Relaxed structures from a DFT study of interstitial F at the coherent twin boundary on (111) in Rh (Fm-3m)

They can include metastable forms and reference structures, such as a clean host or a free molecule. Learned potentials proposed many of the starting structures, and made any amorphous part.

A guest at one site (FRh192), relaxed in r2SCAN:
193
Lattice="8.0634 -4.6554 0 0 9.3109 0 0 0 35.1183" pbc="T T T"
Rh 4.032 -2.327 0.004
Rh 6.72 -2.327 0.004
Rh 0 0 0.004
Rh 2.688 0 0.003
Rh 5.376 0 0.004
Rh 1.344 2.328 0.003
Rh 4.032 2.328 0.003
Rh 6.72 2.328 0.004
Rh 0 4.656 0.004
Rh 2.688 4.656 0.004
Rh 5.376 4.656 0.004
Rh 1.344 6.984 0.004
Rh 5.376 -3.103 2.193
Rh 1.344 -0.775 2.193
Rh 4.032 -0.775 2.193
Rh 6.72 -0.776 2.193
Rh 0.001 1.552 2.193
Rh 2.688 1.552 2.192
Rh 5.376 1.552 2.193
Rh 1.344 3.88 2.193
Rh 4.032 3.88 2.193
Rh 6.72 3.88 2.193
Rh 0 6.208 2.193
Rh 2.688 6.208 2.193
Rh 6.72 -3.879 4.383
Rh 2.688 -1.552 4.383
Rh 5.376 -1.551 4.383
Rh 1.344 0.776 4.383
Rh 4.032 0.776 4.383
Rh 6.72 0.776 4.383
Rh 0 3.104 4.383
Rh 2.688 3.104 4.383
Rh 5.376 3.104 4.383
Rh 1.344 5.432 4.383
Rh 4.032 5.432 4.383
Rh 0 7.759 4.383
Rh 4.032 -2.328 6.564
Rh 6.72 -2.327 6.564
Rh 0.001 0.001 6.564
Rh 2.688 0.001 6.564
Rh 5.376 0.001 6.564
Rh 1.345 2.328 6.564
Rh 4.032 2.328 6.564
Rh 6.72 2.328 6.564
Rh 0 4.656 6.564
Rh 2.688 4.655 6.564
Rh 5.376 4.656 6.564
Rh 1.344 6.983 6.564
Rh 5.376 -3.103 8.757
Rh 1.344 -0.776 8.757
Rh 4.032 -0.776 8.757
Rh 6.72 -0.775 8.758
Rh 0 1.552 8.757
Rh 2.688 1.552 8.758
Rh 5.376 1.552 8.757
Rh 1.344 3.88 8.757
Rh 4.032 3.88 8.757
Rh 6.72 3.88 8.758
Rh 0 6.208 8.757
Rh 2.688 6.207 8.758
Rh 2.688 0.001 10.948
Rh 1.345 2.328 10.948
Rh 4.031 2.328 10.948
Rh 4.033 -2.328 10.953
Rh 6.719 -2.328 10.953
Rh -0.001 0 10.952
Rh 5.377 0 10.952
Rh 6.72 2.328 10.953
Rh 0 4.656 10.953
Rh 2.688 4.657 10.952
Rh 5.376 4.656 10.953
Rh 1.344 6.983 10.953
Rh 6.719 -3.879 13.135
Rh 5.376 -1.552 13.135
Rh 2.688 -1.542 13.128
Rh 1.346 0.777 13.131
Rh 4.03 0.777 13.131
Rh 6.72 0.776 13.135
Rh 0.009 3.099 13.128
Rh 2.688 3.102 13.131
Rh 5.368 3.099 13.128
Rh 1.344 5.432 13.135
Rh 4.032 5.432 13.135
Rh 0 7.759 13.135
Rh 5.376 -3.103 15.329
Rh 1.342 -0.775 15.322
Rh 4.034 -0.775 15.322
Rh 6.731 -0.782 15.313
Rh -0.001 1.55 15.322
Rh 2.688 1.552 15.337
Rh 5.377 1.55 15.322
Rh 1.346 3.882 15.322
Rh 4.031 3.882 15.322
Rh 6.709 3.873 15.313
Rh 0 6.208 15.329
Rh 2.688 6.22 15.313
Rh 4.032 -2.314 17.521
Rh 6.731 -2.333 17.521
Rh 2.688 0.005 17.533
Rh 5.422 -0.026 17.467
Rh 1.349 2.326 17.533
Rh 4.028 2.326 17.533
Rh 6.708 2.322 17.521
Rh 0.011 4.649 17.521
Rh 5.365 4.649 17.521
Rh 8.017 4.629 17.467
Rh 2.688 4.709 17.467
Rh 1.345 6.997 17.521
Rh 1.067 0.616 19.629
Rh 4.309 0.616 19.629
Rh 2.688 3.424 19.629
Rh 5.424 -1.605 19.734
Rh 2.688 -1.529 19.741
Rh 6.79 0.762 19.734
Rh 0.02 3.093 19.741
Rh 5.356 3.093 19.741
Rh 8.016 3.05 19.734
Rh 6.649 5.417 19.734
Rh 1.322 5.5 19.734
Rh 4.055 5.5 19.734
F 2.688 1.552 20.312
Rh 5.376 -3.103 21.959
Rh 1.343 -0.768 21.96
Rh 4.034 -0.768 21.96
Rh 6.729 -0.781 21.954
Rh 0.006 1.547 21.96
Rh 5.37 1.547 21.96
Rh 1.352 3.877 21.96
Rh 4.025 3.877 21.96
Rh 6.71 3.874 21.954
Rh 0 6.208 21.959
Rh 2.688 6.219 21.954
Rh 2.688 1.552 22.309
Rh 5.38 -0.002 24.149
Rh 2.688 4.66 24.149
Rh 8.06 4.654 24.149
Rh 4.036 -2.331 24.155
Rh 6.715 -2.329 24.155
Rh 2.688 -0.042 24.24
Rh 1.307 2.349 24.24
Rh 4.069 2.349 24.24
Rh 6.725 2.326 24.155
Rh 0 4.661 24.155
Rh 5.377 4.661 24.155
Rh 1.34 6.98 24.155
Rh 6.718 -3.877 26.357
Rh 5.375 -1.554 26.357
Rh 8.045 -1.541 26.378
Rh 1.337 0.772 26.38
Rh 4.04 0.772 26.38
Rh 6.721 0.778 26.357
Rh 2.688 3.113 26.38
Rh 5.395 3.115 26.378
Rh 1.342 5.432 26.357
Rh 4.035 5.432 26.357
Rh 2.688 7.738 26.378
Rh 0.001 7.757 26.357
Rh 8.063 -4.656 28.557
Rh 4.035 -2.327 28.562
Rh 6.718 -2.33 28.562
Rh 2.688 -0.001 28.565
Rh 5.377 0 28.557
Rh 1.343 2.329 28.565
Rh 4.033 2.329 28.565
Rh 6.721 2.326 28.562
Rh 0.002 4.658 28.562
Rh 2.688 4.657 28.557
Rh 5.375 4.658 28.562
Rh 1.342 6.983 28.562
Rh 5.376 -3.103 30.746
Rh 8.062 -3.104 30.742
Rh 4.033 -0.777 30.742
Rh 6.72 -0.776 30.743
Rh 2.688 1.552 30.742
Rh 5.378 1.552 30.742
Rh 1.344 3.881 30.742
Rh 4.032 3.881 30.742
Rh 6.72 3.88 30.743
Rh 0 6.208 30.746
Rh 2.688 6.208 30.743
Rh 1.343 8.534 30.742
Rh 6.72 -3.88 32.933
Rh 2.688 -1.551 32.933
Rh 5.376 -1.551 32.933
Rh 1.344 0.776 32.932
Rh 4.032 0.776 32.932
Rh 6.72 0.776 32.933
Rh 0.001 3.104 32.933
Rh 2.688 3.104 32.932
Rh 5.375 3.104 32.933
Rh 1.345 5.432 32.933
Rh 4.032 5.432 32.933
Rh 0 7.76 32.933

A guest at one site (FRh192), relaxed in r2SCAN:
193
Lattice="8.0634 -4.6554 0 0 9.3109 0 0 0 35.1183" pbc="T T T"
Rh 6.742 -2.341 0
Rh 4.009 2.314 0
Rh 1.344 7.009 0
F 1.344 0.776 1.1
Rh 4.008 -0.763 2.189
Rh 6.706 -0.745 2.21
Rh 5.41 1.548 2.21
Rh 8.043 1.524 2.21
Rh 1.344 3.853 2.189
Rh 4.045 3.911 2.21
Rh 6.743 3.893 2.189
Rh 2.708 6.18 2.21
Rh 5.341 6.203 2.21
Rh 7.891 -3.004 2.353
Rh 2.86 1.651 2.353
Rh 1.344 8.336 2.353
Rh 5.372 -1.55 4.419
Rh 8.058 -1.53 4.45
Rh 1.344 0.776 4.398
Rh 4.053 0.77 4.45
Rh 6.719 0.776 4.424
Rh 2.694 3.125 4.45
Rh 5.379 3.106 4.419
Rh 8.048 3.088 4.45
Rh 1.344 5.427 4.419
Rh 4.032 5.431 4.424
Rh 6.698 5.426 4.45
Rh 2.704 7.743 4.45
Rh 4.032 -2.328 6.61
Rh 6.715 -2.325 6.619
Rh 0 0 6.611
Rh 2.688 0 6.611
Rh 5.376 0 6.61
Rh 1.344 2.327 6.611
Rh 4.036 2.33 6.619
Rh 6.72 2.327 6.61
Rh -0.001 4.655 6.61
Rh 2.688 4.655 6.61
Rh 5.375 4.656 6.61
Rh 1.344 6.978 6.619
Rh 1.344 -0.776 8.803
Rh 4.033 -0.777 8.805
Rh 6.724 -0.776 8.81
Rh 5.373 1.548 8.81
Rh 0 1.552 8.803
Rh 2.688 1.552 8.803
Rh 8.062 1.556 8.81
Rh 1.344 3.881 8.805
Rh 4.027 3.879 8.81
Rh 6.718 3.879 8.805
Rh 2.689 6.211 8.81
Rh 5.378 6.204 8.81
Rh 4.033 -2.327 11
Rh 6.721 -2.329 11.002
Rh 0 0 10.998
Rh 2.688 0 10.998
Rh 5.376 -0.002 11
Rh 1.344 2.328 10.998
Rh 4.03 2.327 11.002
Rh 6.718 2.328 11
Rh 0.001 4.656 11
Rh 2.687 4.656 11
Rh 5.375 4.654 11
Rh 1.344 6.985 11.002
Rh 6.72 -3.88 13.181
Rh 2.688 -1.552 13.181
Rh 5.376 -1.552 13.181
Rh 1.344 0.776 13.179
Rh 4.032 0.776 13.181
Rh 6.719 0.776 13.181
Rh 0 3.103 13.181
Rh 2.688 3.103 13.181
Rh 5.376 3.104 13.181
Rh 1.344 5.431 13.181
Rh 4.032 5.431 13.181
Rh 0 7.759 13.181
Rh 5.376 -3.104 15.37
Rh 1.344 -0.776 15.371
Rh 4.032 -0.776 15.371
Rh 6.72 -0.776 15.37
Rh 0 1.552 15.371
Rh 2.688 1.552 15.371
Rh 5.375 1.552 15.37
Rh 1.344 3.88 15.371
Rh 4.032 3.879 15.37
Rh 6.719 3.879 15.371
Rh 0 6.207 15.37
Rh 2.688 6.207 15.37
Rh 4.032 -2.328 17.56
Rh 6.719 -2.328 17.559
Rh 0 0 17.559
Rh 2.688 0 17.559
Rh 5.376 0 17.56
Rh 1.344 2.328 17.559
Rh 4.032 2.328 17.559
Rh 6.719 2.328 17.56
Rh 0 4.655 17.56
Rh 2.688 4.655 17.56
Rh 5.376 4.655 17.56
Rh 1.344 6.983 17.559
Rh 6.719 -3.88 19.748
Rh 2.688 -1.552 19.748
Rh 5.376 -1.552 19.749
Rh 1.344 0.776 19.749
Rh 4.032 0.776 19.748
Rh 6.719 0.776 19.747
Rh 0 3.104 19.748
Rh 2.688 3.104 19.748
Rh 5.375 3.103 19.749
Rh 1.344 5.432 19.749
Rh 4.032 5.431 19.747
Rh 0 7.759 19.748
Rh 5.375 -3.103 21.938
Rh 1.344 -0.776 21.938
Rh 4.032 -0.776 21.938
Rh 6.719 -0.776 21.938
Rh 0 1.552 21.938
Rh 2.688 1.552 21.938
Rh 5.376 1.552 21.938
Rh 1.344 3.879 21.938
Rh 4.032 3.879 21.938
Rh 6.719 3.879 21.938
Rh 0 6.207 21.938
Rh 2.688 6.207 21.938
Rh 4.032 -2.328 24.118
Rh 6.72 -2.328 24.119
Rh 0 0 24.12
Rh 2.687 0 24.12
Rh 5.376 -0.001 24.118
Rh 1.344 2.327 24.12
Rh 4.031 2.327 24.119
Rh 6.719 2.328 24.118
Rh 0 4.656 24.118
Rh 2.687 4.656 24.118
Rh 5.376 4.655 24.118
Rh 1.344 6.983 24.119
Rh 6.719 -3.879 26.31
Rh 2.687 -1.552 26.31
Rh 5.376 -1.552 26.314
Rh 1.344 0.776 26.315
Rh 4.032 0.776 26.31
Rh 6.719 0.776 26.312
Rh 0 3.103 26.31
Rh 2.688 3.103 26.31
Rh 5.375 3.103 26.314
Rh 1.344 5.431 26.314
Rh 4.032 5.431 26.312
Rh 0 7.759 26.31
Rh 6.718 -2.327 28.508
Rh 0 0 28.509
Rh 2.688 0 28.509
Rh 5.374 0.003 28.503
Rh 8.062 -0.003 28.503
Rh 1.344 2.327 28.509
Rh 4.033 2.329 28.508
Rh 6.723 2.328 28.503
Rh 2.69 4.652 28.503
Rh 5.377 4.658 28.503
Rh 1.344 6.981 28.508
Rh 4.028 6.983 28.503
Rh 5.375 -3.104 30.69
Rh 1.344 -0.777 30.688
Rh 4.035 -0.778 30.681
Rh 6.719 -0.775 30.69
Rh -0.001 1.552 30.688
Rh 2.688 1.552 30.688
Rh 5.376 1.552 30.69
Rh 1.344 3.884 30.681
Rh 4.032 3.88 30.69
Rh 6.716 3.877 30.681
Rh -0.001 6.206 30.69
Rh 2.688 6.206 30.69
Rh 5.379 -1.554 32.891
Rh 8.048 -1.536 32.859
Rh 1.344 0.776 32.91
Rh 4.053 0.781 32.859
Rh 6.719 0.776 32.884
Rh 2.703 3.12 32.859
Rh 5.372 3.101 32.891
Rh 8.057 3.082 32.859
Rh 1.344 5.436 32.891
Rh 4.032 5.431 32.884
Rh 6.698 5.437 32.859
Rh 2.694 7.737 32.859
Rh 2.857 -0.098 34.953
Rh 1.344 2.523 34.953
Rh 7.894 4.557 34.953
Rh 5.409 0.004 35.098
Rh 8.043 0.027 35.098
Rh 6.706 2.297 35.098
Rh 2.708 4.682 35.098
Rh 5.342 4.659 35.098
Rh 4.045 6.952 35.098
